Relaxed structures: Fm-3m NaCl(100) on I4/m Ba2CaWO6(110)

5 cells of NaCl(100) on 2 of Ba2CaWO6(110), with [031] along [1-10]; the film is strained by −4.5% and −4.5% in the plane and +1.9% along its normal. The learned potential PET-MAD placed the film on the substrate, for up to three pairs of terminations. DFT then relaxed up to 6 Å on each side of the interface, with the rest of the substrate held and the rest of the film rigid, and the same atoms of each slab alone.

The interface (20 Ba, 10 Ca, 35 Cl, 35 Na, 60 O and 10 W atoms), relaxed in r2SCAN+rVV10:
170
Lattice="5.9237 5.9258 0 -5.9279 5.9258 0 0 0 53.76" pbc="T T F"
Ca -2.957 2.967 7.327
Ca -2.96 8.893 7.327
O -1.312 1.333 7.511
O -4.595 4.609 7.516
O -1.317 4.611 7.458
O 1.331 4.609 7.516
O 4.609 4.611 7.458
O -4.597 7.253 7.546
O -1.314 7.259 7.511
O 1.328 7.253 7.546
W -0.004 5.922 7.715
W -0.006 11.848 7.715
Ba 0.005 2.96 9.489
Ba -2.964 5.931 9.492
O -0.039 5.888 9.52
Ba 2.961 5.931 9.492
O 5.886 5.888 9.52
Ba 0.003 8.886 9.489
O -2.924 2.999 9.678
O -2.926 8.925 9.678
O -1.607 1.605 11.641
O 1.604 1.609 11.579
W -2.963 2.965 11.614
W 2.963 2.965 11.614
O -4.319 4.323 11.637
O 1.607 4.323 11.637
O -1.609 7.531 11.641
O 1.602 7.535 11.579
Ca 0.001 0.001 11.72
O -1.606 4.321 11.694
O 4.32 4.321 11.694
Ca -0.001 5.927 11.72
O 2.924 2.925 13.561
O 2.921 8.851 13.561
Ba -0.001 2.963 13.735
Ba -2.965 5.926 13.735
Ba 2.961 5.926 13.735
Ba -0.003 8.889 13.735
O 0.038 0.038 13.909
O 0.036 5.964 13.909
W 0 0 15.83
O -1.359 1.358 15.83
Ca -2.964 2.963 15.83
Ca 2.962 2.963 15.83
O -4.569 4.567 15.83
O -1.36 4.568 15.776
O 1.357 4.567 15.83
O 4.566 4.568 15.776
W -0.002 5.926 15.83
O -1.361 7.284 15.83
O 1.358 1.358 15.884
O 1.356 7.284 15.884
O -0.04 5.888 17.75
O 5.886 5.888 17.75
Ba -0.001 2.963 17.924
Ba -2.965 5.926 17.924
Ba 2.961 5.926 17.924
Ba -0.003 8.889 17.924
O -2.926 3.001 18.099
O 3 3.001 18.099
Ca 0 0 20.019
O -1.605 1.605 20.019
O 1.604 1.605 19.965
W -2.964 2.963 20.019
W 2.962 2.963 20.019
O -4.323 4.321 20.019
O 1.603 4.321 20.019
Ca -0.002 5.926 20.019
O -1.607 7.53 20.019
O 1.602 7.53 19.965
O -1.606 4.321 20.073
O 4.32 4.321 20.073
O -2.994 8.852 21.94
O 2.887 8.864 21.938
Ba 0.013 2.967 22.101
Ba -2.944 5.914 22.081
Ba 2.943 5.937 22.072
Ba -0.011 8.872 22.05
O -0.001 5.897 22.267
O -5.733 6 22.308
O 4.476 7.211 24.07
O -1.192 10.422 24.09
W 0.034 0.057 24.229
O -1.247 4.409 24.16
O 1.488 4.699 24.161
W -0.017 5.899 24.207
O -1.5 7.133 24.152
O 1.193 7.396 24.17
Ca 3.001 3.011 24.258
Ca 2.919 8.889 24.255
O 1.258 1.542 24.373
O -4.417 4.759 24.368
O -0.053 5.841 26.097
Ba 2.99 5.889 26.082
O 5.746 6.021 26.134
Ba 0.077 8.949 26.104
Ba -0.332 2.931 26.227
Ba -2.915 6.29 26.246
O 3.002 8.464 26.52
O -2.457 8.852 26.516
Na 2.227 8.208 28.694
Na -1.91 9.198 28.756
Cl 0.781 10.386 29.149
Cl -0.47 6.979 29.244
Cl 1.783 2.061 29.336
Cl 3.09 5.726 29.331
Na -0.473 0.833 29.506
Cl -1.466 3.391 29.476
Na 0.773 4.644 29.624
Na -2.794 5.689 29.752
Na 1.93 2.175 32.25
Na -0.423 6.969 32.158
Cl 1.961 8.078 32.216
Cl -1.66 9.284 32.178
Na 0.731 10.383 32.169
Cl -0.409 0.932 32.258
Na -1.612 3.311 32.291
Cl 0.736 4.558 32.307
Cl -2.808 5.71 32.348
Na 3.121 5.723 32.26
Na -0.431 0.972 35.09
Cl 1.939 2.157 35.09
Cl -1.617 3.342 35.09
Na 0.753 4.528 35.09
Na -2.803 5.713 35.09
Cl 3.123 5.713 35.09
Cl -0.433 6.898 35.09
Na 1.937 8.083 35.09
Na -1.619 9.268 35.09
Cl 0.75 10.454 35.09
Cl -0.431 0.972 37.918
Na 1.939 2.157 37.918
Na -1.617 3.342 37.918
Cl 0.753 4.528 37.918
Cl -2.803 5.713 37.918
Na 3.123 5.713 37.918
Na -0.433 6.898 37.918
Cl 1.937 8.083 37.918
Cl -1.619 9.268 37.918
Na 0.75 10.454 37.918
Na -0.431 0.972 40.746
Cl 1.939 2.157 40.746
Cl -1.617 3.342 40.746
Na 0.753 4.528 40.746
Na -2.803 5.713 40.746
Cl 3.123 5.713 40.746
Cl -0.433 6.898 40.746
Na 1.937 8.083 40.746
Na -1.619 9.268 40.746
Cl 0.75 10.454 40.746
Cl -0.427 0.975 43.558
Na 1.943 2.161 43.598
Na -1.613 3.346 43.598
Cl 0.757 4.531 43.558
Cl -2.799 5.716 43.558
Na 3.127 5.717 43.598
Na -0.429 6.902 43.598
Cl 1.941 8.086 43.558
Cl -1.615 9.271 43.558
Na 0.755 10.457 43.598
Na -0.429 0.975 46.334
Na 0.755 4.531 46.334
Na -2.801 5.716 46.334
Na 1.939 8.086 46.334
Na -1.617 9.271 46.334
Cl 1.942 2.16 46.461
Cl -1.614 3.345 46.461
Cl 3.126 5.715 46.461
Cl -0.43 6.901 46.461
Cl 0.754 10.456 46.461

The strained slab of Fm-3m NaCl(100) alone (35 Cl and 35 Na atoms), relaxed in r2SCAN+rVV10:
70
Lattice="5.9237 5.9258 0 -5.9279 5.9258 0 0 0 30.24" pbc="T T F"
Cl 1.951 2.159 6.581
Cl -1.605 3.345 6.582
Cl 3.133 5.715 6.581
Cl -0.422 6.899 6.579
Cl 0.761 10.455 6.582
Na -0.419 0.974 6.707
Na 0.765 4.529 6.711
Na -2.796 5.715 6.71
Na 1.947 8.086 6.71
Na -1.61 9.271 6.706
Na 1.95 2.158 9.439
Na -1.609 3.344 9.437
Na 3.133 5.714 9.432
Na -0.425 6.9 9.425
Na 0.76 10.454 9.432
Cl -0.42 0.974 9.477
Cl 0.764 4.528 9.483
Cl -2.793 5.713 9.48
Cl 1.947 8.082 9.478
Cl -1.608 9.269 9.476
Na -0.422 0.971 12.29
Cl 1.948 2.157 12.29
Cl -1.608 3.342 12.29
Na 0.762 4.527 12.29
Na -2.794 5.712 12.29
Cl 3.132 5.712 12.29
Cl -0.424 6.897 12.29
Na 1.946 8.082 12.29
Na -1.61 9.268 12.29
Cl 0.759 10.453 12.29
Cl -0.422 0.971 15.118
Na 1.948 2.157 15.118
Na -1.608 3.342 15.118
Cl 0.762 4.527 15.118
Cl -2.794 5.712 15.118
Na 3.132 5.712 15.118
Na -0.424 6.897 15.118
Cl 1.946 8.082 15.118
Cl -1.61 9.268 15.118
Na 0.759 10.453 15.118
Na -0.422 0.971 17.946
Cl 1.948 2.157 17.946
Cl -1.608 3.342 17.946
Na 0.762 4.527 17.946
Na -2.794 5.712 17.946
Cl 3.132 5.712 17.946
Cl -0.424 6.897 17.946
Na 1.946 8.082 17.946
Na -1.61 9.268 17.946
Cl 0.759 10.453 17.946
Cl -0.417 0.974 20.758
Na 1.952 2.161 20.798
Na -1.604 3.346 20.798
Cl 0.767 4.53 20.758
Cl -2.789 5.715 20.758
Na 3.136 5.716 20.798
Na -0.42 6.901 20.798
Cl 1.95 8.085 20.758
Cl -1.605 9.271 20.758
Na 0.764 10.457 20.798
Na -0.42 0.974 23.534
Na 0.764 4.53 23.534
Na -2.792 5.715 23.534
Na 1.948 8.085 23.534
Na -1.608 9.271 23.534
Cl 1.951 2.159 23.661
Cl -1.605 3.344 23.661
Cl 3.135 5.715 23.661
Cl -0.421 6.9 23.661
Cl 0.763 10.455 23.661

The interface (20 Ba, 10 Ca, 35 Cl, 35 Na, 60 O and 10 W atoms), relaxed in r2SCAN+rVV10:
170
Lattice="5.9237 5.9258 0 -5.9279 5.9258 0 0 0 53.76" pbc="T T F"
O -0.32 5.603 7.37
O -0.323 11.529 7.37
O -2.87 3.053 7.725
Ba -0.032 3.129 7.704
Ba -2.803 5.892 7.709
Ba 3.123 5.892 7.709
O -2.872 8.978 7.725
Ba -0.034 9.055 7.704
O 1.601 1.62 9.533
O 1.599 7.546 9.533
Ca 0.018 0.018 9.595
W 2.959 2.96 9.636
O -4.312 4.333 9.65
O 1.614 4.333 9.65
Ca 0.016 5.943 9.595
W 2.957 8.886 9.636
O -1.615 7.518 9.653
O 4.311 7.518 9.653
O -1.597 4.308 9.792
O -1.599 10.233 9.792
O 2.876 2.876 11.566
O 2.874 8.802 11.566
Ba 0.003 2.966 11.767
Ba -2.961 5.931 11.768
Ba 2.965 5.931 11.768
Ba 0.001 8.892 11.767
O 0.048 0.047 11.92
O 0.046 5.973 11.92
W 0 0 13.835
O -1.359 1.358 13.835
Ca -2.964 2.963 13.835
Ca 2.962 2.963 13.835
O -4.569 4.567 13.835
O -1.36 4.568 13.781
O 1.357 4.567 13.835
O 4.566 4.568 13.781
W -0.002 5.926 13.835
O -1.361 7.284 13.835
O 1.358 1.358 13.889
O 1.356 7.284 13.889
O -0.04 5.888 15.756
O 5.886 5.888 15.756
Ba -0.001 2.963 15.93
Ba -2.965 5.926 15.93
Ba 2.961 5.926 15.93
Ba -0.003 8.889 15.93
O -2.926 3.001 16.104
O 3 3.001 16.104
Ca 0 0 18.024
O -1.605 1.605 18.024
O 1.604 1.605 17.971
W -2.964 2.963 18.024
W 2.962 2.963 18.024
O -4.323 4.321 18.024
O 1.603 4.321 18.024
Ca -0.002 5.926 18.024
O -1.607 7.53 18.024
O 1.602 7.53 17.971
O -1.606 4.321 18.078
O 4.32 4.321 18.078
O 2.924 2.925 19.945
O 2.921 8.851 19.945
Ba -0.001 2.963 20.119
Ba -2.965 5.926 20.119
Ba 2.961 5.926 20.119
Ba -0.003 8.889 20.119
O 0.038 0.038 20.293
O 0.036 5.964 20.293
Ca 2.972 2.972 22.129
O -1.467 4.656 22.093
W 0.015 0.018 22.233
O -1.261 1.456 22.209
O 1.259 4.474 22.216
O 4.497 4.671 22.195
W -0.022 5.908 22.239
O -4.458 7.199 22.217
O -1.271 7.366 22.221
Ca 2.955 8.882 22.162
O 1.27 10.412 22.232
O 1.423 7.185 22.328
O 0.036 0.066 24.161
O -0.141 5.782 24.169
Ba -2.98 5.93 24.313
Ba 2.979 5.934 24.314
O -2.964 8.835 24.332
Ba 0.016 8.898 24.338
Ba 0.019 2.947 24.367
O -2.77 3.118 24.394
O 1.559 7.53 26.095
W -2.876 8.918 26.128
W 2.913 8.866 26.192
O -1.561 10.266 26.205
O -4.301 4.303 26.25
O 1.78 4.395 26.333
O 4.141 7.409 26.317
O -1.59 7.583 26.346
O 1.662 1.766 26.436
Ca 0.056 0.082 26.553
Ca -0.031 5.843 26.556
O -1.638 4.095 26.715
Na 3.067 5.943 27.978
Cl 2.107 8.418 28.988
Na -1.487 3.714 29.128
Cl -0.429 1.125 29.215
Na 1.832 2.5 29.344
Cl 0.763 5.092 29.254
Cl -1.727 9.69 29.298
Cl -2.773 6.093 29.377
Na -0.466 7.432 29.526
Na 0.862 10.676 29.584
Na -0.434 1.304 32.128
Cl 1.924 2.518 32.143
Cl -1.549 3.718 32.06
Na 0.803 4.937 32.15
Na -2.752 6.09 32.165
Cl 3.145 6.091 32.25
Cl -0.385 7.331 32.203
Na 2.042 8.432 32.215
Na -1.652 9.678 32.172
Cl 0.795 10.78 32.229
Cl -0.397 1.347 35.012
Na 1.973 2.533 35.012
Na -1.583 3.718 35.012
Cl 0.787 4.903 35.012
Cl -2.769 6.088 35.012
Na 3.157 6.088 35.012
Na -0.399 7.273 35.012
Cl 1.971 8.458 35.012
Cl -1.585 9.643 35.012
Na 0.785 10.829 35.012
Na -0.397 1.347 37.84
Cl 1.973 2.533 37.84
Cl -1.583 3.718 37.84
Na 0.787 4.903 37.84
Na -2.769 6.088 37.84
Cl 3.157 6.088 37.84
Cl -0.399 7.273 37.84
Na 1.971 8.458 37.84
Na -1.585 9.643 37.84
Cl 0.785 10.829 37.84
Cl -0.397 1.347 40.668
Na 1.973 2.533 40.668
Na -1.583 3.718 40.668
Cl 0.787 4.903 40.668
Cl -2.769 6.088 40.668
Na 3.157 6.088 40.668
Na -0.399 7.273 40.668
Cl 1.971 8.458 40.668
Cl -1.585 9.643 40.668
Na 0.785 10.829 40.668
Na -0.393 1.351 43.52
Cl 1.978 2.535 43.48
Cl -1.578 3.721 43.48
Na 0.791 4.907 43.52
Na -2.764 6.092 43.52
Cl 3.162 6.091 43.48
Cl -0.394 7.276 43.48
Na 1.975 8.462 43.52
Na -1.581 9.648 43.52
Cl 0.79 10.832 43.48
Na 1.975 2.536 46.255
Na -1.581 3.721 46.255
Na 3.159 6.091 46.255
Na -0.397 7.276 46.255
Na 0.787 10.832 46.255
Cl -0.394 1.35 46.383
Cl 0.79 4.905 46.383
Cl -2.766 6.091 46.383
Cl 1.974 8.461 46.383
Cl -1.582 9.646 46.383
